Relaxed structures from a DFT study of CH3CH2CHC adsorbed on Al-terminated Al3Ti(110)

They can include metastable forms and reference structures, such as a clean host or a free molecule. Learned potentials proposed many of the starting structures, and made any amorphous part.

A slab (Al66C4H6Ti18), relaxed in rev-vdW-DF2 with the first 48 atoms held:
94
Lattice="10.842 0 0 -2.7105 12.9145 0 0 0 25" pbc="T T F"
Al 1.355 2.152 6
Al 4.066 2.152 6
Al 6.776 2.152 6
Al 9.487 2.152 6
Al -1.355 6.457 6
Al 1.355 6.457 6
Al 4.066 6.457 6
Al 6.776 6.457 6
Al -1.355 10.762 6
Al 1.355 10.762 6
Al 4.066 10.762 6
Al 6.776 10.762 6
Al 0 0 7.355
Ti 2.711 0 7.355
Al 5.421 0 7.355
Ti 8.132 0 7.355
Ti 0 4.305 7.355
Al 2.71 4.305 7.355
Ti 5.421 4.305 7.355
Al 8.132 4.305 7.355
Al 0 8.61 7.355
Ti 2.711 8.61 7.355
Al 5.421 8.61 7.355
Ti 8.131 8.61 7.355
Al 1.355 2.152 8.71
Al 4.066 2.152 8.71
Al 6.776 2.152 8.71
Al 9.487 2.152 8.71
Al -1.355 6.457 8.71
Al 1.355 6.457 8.71
Al 4.066 6.457 8.71
Al 6.776 6.457 8.71
Al -1.355 10.762 8.71
Al 1.355 10.762 8.71
Al 4.066 10.762 8.71
Al 6.776 10.762 8.71
Ti 0 0 10.066
Al 2.711 0 10.066
Ti 5.421 0 10.066
Al 8.132 0 10.066
Al 0 4.305 10.066
Ti 2.71 4.305 10.066
Al 5.421 4.305 10.066
Ti 8.132 4.305 10.066
Ti 0 8.61 10.066
Al 2.711 8.61 10.066
Ti 5.421 8.61 10.066
Al 8.131 8.61 10.066
Al 6.775 2.15 11.408
Al 1.355 2.155 11.405
Al 4.065 2.152 11.406
Al 9.487 2.151 11.408
Al 4.061 6.443 11.374
Al -1.346 6.466 11.415
Al 1.366 6.451 11.4
Al 6.769 6.467 11.412
Al -1.358 10.762 11.397
Al 1.36 10.756 11.434
Al 6.773 10.763 11.396
Al 4.056 10.752 11.459
Ti 2.704 -0.001 12.774
Ti -0.001 4.302 12.788
Ti 5.423 4.296 12.783
Ti 8.128 8.604 12.768
Ti 5.424 12.911 12.782
Al 5.422 0.02 12.902
Al -0.034 8.587 12.893
Al 5.447 8.597 12.896
Al -0.001 0.004 12.954
Al 2.709 4.296 12.964
Al 8.133 4.282 12.972
Ti 2.708 8.639 12.968
Al 4.096 6.428 13.992
Al 1.341 6.453 14.034
Al -1.4 10.739 14.049
Al 6.816 10.744 14.048
Al 1.354 2.147 14.062
Al 4.064 2.148 14.063
Al 6.777 2.144 14.065
Al 9.488 2.144 14.065
Al 6.785 6.43 14.064
Al 9.48 6.433 14.072
Al 1.22 10.936 14.133
Al 4.19 10.923 14.179
C 2.692 9.844 14.84
C 2.603 8.743 15.685
H 1.6 8.393 15.988
H 4.684 8.406 16.157
H 3.582 6.137 16.582
C 3.695 8.329 16.646
C 3.505 6.967 17.308
H 3.702 9.104 17.439
H 2.513 6.892 17.781
H 4.266 6.793 18.082

A slab (Al66C4H6Ti18), relaxed in rev-vdW-DF2 with the first 48 atoms held:
94
Lattice="10.842 0 0 -2.7105 12.9145 0 0 0 25" pbc="T T F"
Al 1.355 2.152 6
Al 4.066 2.152 6
Al 6.776 2.152 6
Al 9.487 2.152 6
Al -1.355 6.457 6
Al 1.355 6.457 6
Al 4.066 6.457 6
Al 6.776 6.457 6
Al -1.355 10.762 6
Al 1.355 10.762 6
Al 4.066 10.762 6
Al 6.776 10.762 6
Al 0 0 7.355
Ti 2.711 0 7.355
Al 5.421 0 7.355
Ti 8.132 0 7.355
Ti 0 4.305 7.355
Al 2.71 4.305 7.355
Ti 5.421 4.305 7.355
Al 8.132 4.305 7.355
Al 0 8.61 7.355
Ti 2.711 8.61 7.355
Al 5.421 8.61 7.355
Ti 8.131 8.61 7.355
Al 1.355 2.152 8.71
Al 4.066 2.152 8.71
Al 6.776 2.152 8.71
Al 9.487 2.152 8.71
Al -1.355 6.457 8.71
Al 1.355 6.457 8.71
Al 4.066 6.457 8.71
Al 6.776 6.457 8.71
Al -1.355 10.762 8.71
Al 1.355 10.762 8.71
Al 4.066 10.762 8.71
Al 6.776 10.762 8.71
Ti 0 0 10.066
Al 2.711 0 10.066
Ti 5.421 0 10.066
Al 8.132 0 10.066
Al 0 4.305 10.066
Ti 2.71 4.305 10.066
Al 5.421 4.305 10.066
Ti 8.132 4.305 10.066
Ti 0 8.61 10.066
Al 2.711 8.61 10.066
Ti 5.421 8.61 10.066
Al 8.131 8.61 10.066
Al 1.354 2.151 11.406
Al 4.065 2.153 11.406
Al 6.777 2.155 11.408
Al 9.487 2.153 11.408
Al 1.353 6.456 11.397
Al 4.063 6.458 11.396
Al 6.781 6.464 11.436
Al -1.36 10.775 11.381
Al 1.348 10.753 11.412
Al 4.074 10.753 11.414
Al 6.787 10.768 11.399
Al 9.477 6.466 11.456
Ti 2.712 0.006 12.783
Ti 8.13 0.005 12.791
Ti 0.004 4.307 12.78
Ti 5.416 4.307 12.775
Ti 2.705 8.616 12.768
Al 8.132 4.285 12.904
Al 0.024 8.628 12.892
Al 5.387 8.632 12.895
Al -0.001 0.011 12.969
Al 5.422 0.021 12.972
Al 2.709 4.302 12.954
Ti 8.13 8.579 12.956
Al 1.392 6.478 14.048
Al 4.02 6.48 14.048
Al -1.332 10.787 14.004
Al 6.762 10.768 14.033
Al 1.356 2.159 14.061
Al 4.064 2.161 14.063
Al 6.775 2.159 14.065
Al 9.489 2.158 14.065
Al 6.642 6.286 14.138
Al 1.362 10.788 14.064
Al 4.059 10.785 14.069
Al -1.231 6.295 14.171
C 8.117 7.376 14.838
C 8.067 8.505 15.65
H 7.08 8.873 15.979
H -0.675 8.71 16.096
C -1.649 8.911 16.576
H -1.691 9.991 16.807
H 9.19 7.039 17.695
C 9.097 8.118 17.889
H 8.131 8.291 18.387
H -0.945 8.417 18.583

A slab (Al66C4H6Ti18), relaxed in rev-vdW-DF2 with the first 48 atoms held:
94
Lattice="10.842 0 0 -2.7105 12.9145 0 0 0 25" pbc="T T F"
Al 1.355 2.152 6
Al 4.066 2.152 6
Al 6.776 2.152 6
Al 9.487 2.152 6
Al -1.355 6.457 6
Al 1.355 6.457 6
Al 4.066 6.457 6
Al 6.776 6.457 6
Al -1.355 10.762 6
Al 1.355 10.762 6
Al 4.066 10.762 6
Al 6.776 10.762 6
Al 0 0 7.355
Ti 2.711 0 7.355
Al 5.421 0 7.355
Ti 8.132 0 7.355
Ti 0 4.305 7.355
Al 2.71 4.305 7.355
Ti 5.421 4.305 7.355
Al 8.132 4.305 7.355
Al 0 8.61 7.355
Ti 2.711 8.61 7.355
Al 5.421 8.61 7.355
Ti 8.131 8.61 7.355
Al 1.355 2.152 8.71
Al 4.066 2.152 8.71
Al 6.776 2.152 8.71
Al 9.487 2.152 8.71
Al -1.355 6.457 8.71
Al 1.355 6.457 8.71
Al 4.066 6.457 8.71
Al 6.776 6.457 8.71
Al -1.355 10.762 8.71
Al 1.355 10.762 8.71
Al 4.066 10.762 8.71
Al 6.776 10.762 8.71
Ti 0 0 10.066
Al 2.711 0 10.066
Ti 5.421 0 10.066
Al 8.132 0 10.066
Al 0 4.305 10.066
Ti 2.71 4.305 10.066
Al 5.421 4.305 10.066
Ti 8.132 4.305 10.066
Ti 0 8.61 10.066
Al 2.711 8.61 10.066
Ti 5.421 8.61 10.066
Al 8.131 8.61 10.066
Al 1.36 2.146 11.437
Al 6.774 2.154 11.396
Al 9.484 2.152 11.397
Al -1.355 6.46 11.405
Al 1.355 6.456 11.407
Al 4.065 6.455 11.408
Al 6.776 6.456 11.407
Al 1.35 10.75 11.38
Al -1.345 10.756 11.399
Al 4.059 10.771 11.411
Al 6.785 10.771 11.414
Al 4.057 2.143 11.456
Ti -0.006 4.302 12.776
Ti 5.424 4.303 12.78
Ti 2.712 8.602 12.787
Ti 8.129 8.606 12.787
Ti 5.418 12.908 12.768
Al 2.71 4.324 12.904
Al 2.736 12.897 12.892
Al 8.099 12.892 12.894
Ti 2.71 0.03 12.957
Al 8.13 4.308 12.954
Al -0.002 8.599 12.968
Al 5.421 8.588 12.973
Al 6.814 2.133 14.047
Al 9.442 2.128 14.048
Al 1.379 10.737 14.004
Al -1.37 10.755 14.033
Al 1.22 2.319 14.139
Al 4.066 6.449 14.065
Al 6.777 6.449 14.065
Al 1.352 6.452 14.063
Al 9.485 6.451 14.062
Al 4.073 10.736 14.063
Al 6.77 10.739 14.07
Al 4.19 2.317 14.171
C 2.697 1.233 14.84
C 2.654 0.105 15.652
H -1.042 12.647 15.984
H 2.046 12.817 16.09
C 1.074 12.613 16.572
H 1.035 11.533 16.801
H 3.78 1.567 17.696
C 3.691 0.488 17.888
H 2.727 0.311 18.388
H 4.494 0.189 18.577

A slab (Al66C4H6Ti18), relaxed in rev-vdW-DF2 with the first 48 atoms held:
94
Lattice="10.842 0 0 -2.7105 12.9145 0 0 0 25" pbc="T T F"
Al 1.355 2.152 6
Al 4.066 2.152 6
Al 6.776 2.152 6
Al 9.487 2.152 6
Al -1.355 6.457 6
Al 1.355 6.457 6
Al 4.066 6.457 6
Al 6.776 6.457 6
Al -1.355 10.762 6
Al 1.355 10.762 6
Al 4.066 10.762 6
Al 6.776 10.762 6
Al 0 0 7.355
Ti 2.711 0 7.355
Al 5.421 0 7.355
Ti 8.132 0 7.355
Ti 0 4.305 7.355
Al 2.71 4.305 7.355
Ti 5.421 4.305 7.355
Al 8.132 4.305 7.355
Al 0 8.61 7.355
Ti 2.711 8.61 7.355
Al 5.421 8.61 7.355
Ti 8.131 8.61 7.355
Al 1.355 2.152 8.71
Al 4.066 2.152 8.71
Al 6.776 2.152 8.71
Al 9.487 2.152 8.71
Al -1.355 6.457 8.71
Al 1.355 6.457 8.71
Al 4.066 6.457 8.71
Al 6.776 6.457 8.71
Al -1.355 10.762 8.71
Al 1.355 10.762 8.71
Al 4.066 10.762 8.71
Al 6.776 10.762 8.71
Ti 0 0 10.066
Al 2.711 0 10.066
Ti 5.421 0 10.066
Al 8.132 0 10.066
Al 0 4.305 10.066
Ti 2.71 4.305 10.066
Al 5.421 4.305 10.066
Ti 8.132 4.305 10.066
Ti 0 8.61 10.066
Al 2.711 8.61 10.066
Ti 5.421 8.61 10.066
Al 8.131 8.61 10.066
Al 1.349 2.144 11.405
Al 4.065 2.149 11.435
Al 6.774 2.154 11.392
Al 9.48 2.152 11.4
Al -1.353 6.46 11.408
Al 1.356 6.457 11.409
Al 4.066 6.452 11.41
Al 6.778 6.457 11.408
Al 1.361 10.75 11.394
Al -1.356 10.76 11.411
Al 4.06 10.768 11.41
Al 6.779 10.765 11.413
Ti 0 4.299 12.78
Ti 5.436 4.312 12.773
Ti 2.716 8.598 12.785
Ti 8.135 8.611 12.787
Ti 5.421 12.903 12.77
Ti 2.712 0.064 12.938
Al 2.719 4.312 12.927
Al 2.73 12.906 12.903
Al 8.101 12.885 12.907
Al 8.139 4.311 12.961
Al 0 8.6 12.963
Al 5.426 8.594 12.967
Al 6.83 2.132 14.035
Al 1.373 10.731 14.04
Al 9.452 2.126 14.053
Al 1.23 2.255 14.07
Al 6.781 6.448 14.064
Al -1.355 6.455 14.066
Al 1.354 6.459 14.066
Al 4.077 6.452 14.068
Al 4.067 10.739 14.062
Al 6.776 10.745 14.071
Al -1.359 10.753 14.067
Al 4.214 2.292 14.16
C 2.701 1.04 14.761
C 3.301 1.377 15.99
H 2.094 12.759 16.029
H 2.896 2.195 16.613
C 4.217 0.442 16.749
H 5.821 1.843 17.208
H 0.87 12.628 17.293
C 5.142 1.153 17.734
H 5.756 0.433 18.292
H 4.567 1.744 18.464

A slab (Al66C4H6Ti18), relaxed in rev-vdW-DF2 with the first 48 atoms held:
94
Lattice="10.842 0 0 -2.7105 12.9145 0 0 0 25" pbc="T T F"
Al 1.355 2.152 6
Al 4.066 2.152 6
Al 6.776 2.152 6
Al 9.487 2.152 6
Al -1.355 6.457 6
Al 1.355 6.457 6
Al 4.066 6.457 6
Al 6.776 6.457 6
Al -1.355 10.762 6
Al 1.355 10.762 6
Al 4.066 10.762 6
Al 6.776 10.762 6
Al 0 0 7.355
Ti 2.711 0 7.355
Al 5.421 0 7.355
Ti 8.132 0 7.355
Ti 0 4.305 7.355
Al 2.71 4.305 7.355
Ti 5.421 4.305 7.355
Al 8.132 4.305 7.355
Al 0 8.61 7.355
Ti 2.711 8.61 7.355
Al 5.421 8.61 7.355
Ti 8.131 8.61 7.355
Al 1.355 2.152 8.71
Al 4.066 2.152 8.71
Al 6.776 2.152 8.71
Al 9.487 2.152 8.71
Al -1.355 6.457 8.71
Al 1.355 6.457 8.71
Al 4.066 6.457 8.71
Al 6.776 6.457 8.71
Al -1.355 10.762 8.71
Al 1.355 10.762 8.71
Al 4.066 10.762 8.71
Al 6.776 10.762 8.71
Ti 0 0 10.066
Al 2.711 0 10.066
Ti 5.421 0 10.066
Al 8.132 0 10.066
Al 0 4.305 10.066
Ti 2.71 4.305 10.066
Al 5.421 4.305 10.066
Ti 8.132 4.305 10.066
Ti 0 8.61 10.066
Al 2.711 8.61 10.066
Ti 5.421 8.61 10.066
Al 8.131 8.61 10.066
Al 1.353 2.141 11.387
Al 4.059 2.161 11.409
Al 6.784 2.161 11.415
Al 9.496 2.151 11.402
Al -1.351 6.449 11.426
Al 4.06 6.459 11.39
Al 6.772 6.456 11.399
Al -1.354 10.761 11.406
Al 1.355 10.76 11.408
Al 4.066 10.761 11.409
Al 6.777 10.765 11.405
Al 1.344 6.442 11.469
Ti 5.416 4.298 12.766
Ti 2.715 8.605 12.786
Ti 8.127 8.61 12.771
Ti 0.002 12.905 12.783
Ti 5.42 12.912 12.787
Al 2.728 4.297 12.896
Al 8.1 4.284 12.9
Al 0.003 8.625 12.906
Ti -0.005 4.338 12.965
Al 5.423 8.617 12.951
Al 2.711 12.892 12.97
Al 8.131 12.903 12.964
Al 1.383 2.115 14.017
Al 9.475 2.141 14.037
Al 4.111 6.445 14.034
Al 4.072 2.125 14.061
Al 6.768 2.13 14.071
Al 6.735 6.433 14.052
Al 9.35 6.621 14.108
Al -1.357 10.758 14.062
Al 1.357 10.753 14.066
Al 4.067 10.754 14.066
Al 6.775 10.758 14.062
Al 1.483 6.6 14.186
C -0.016 5.562 14.897
C -0.249 4.52 15.773
H 9.553 4.178 15.91
H 2.639 4.278 16.003
H 0.656 2.9 16.871
C 0.655 4.005 16.873
C 2.079 4.539 16.915
H 2.092 5.635 17.017
H 2.624 4.115 17.771
H 0.137 4.273 17.816
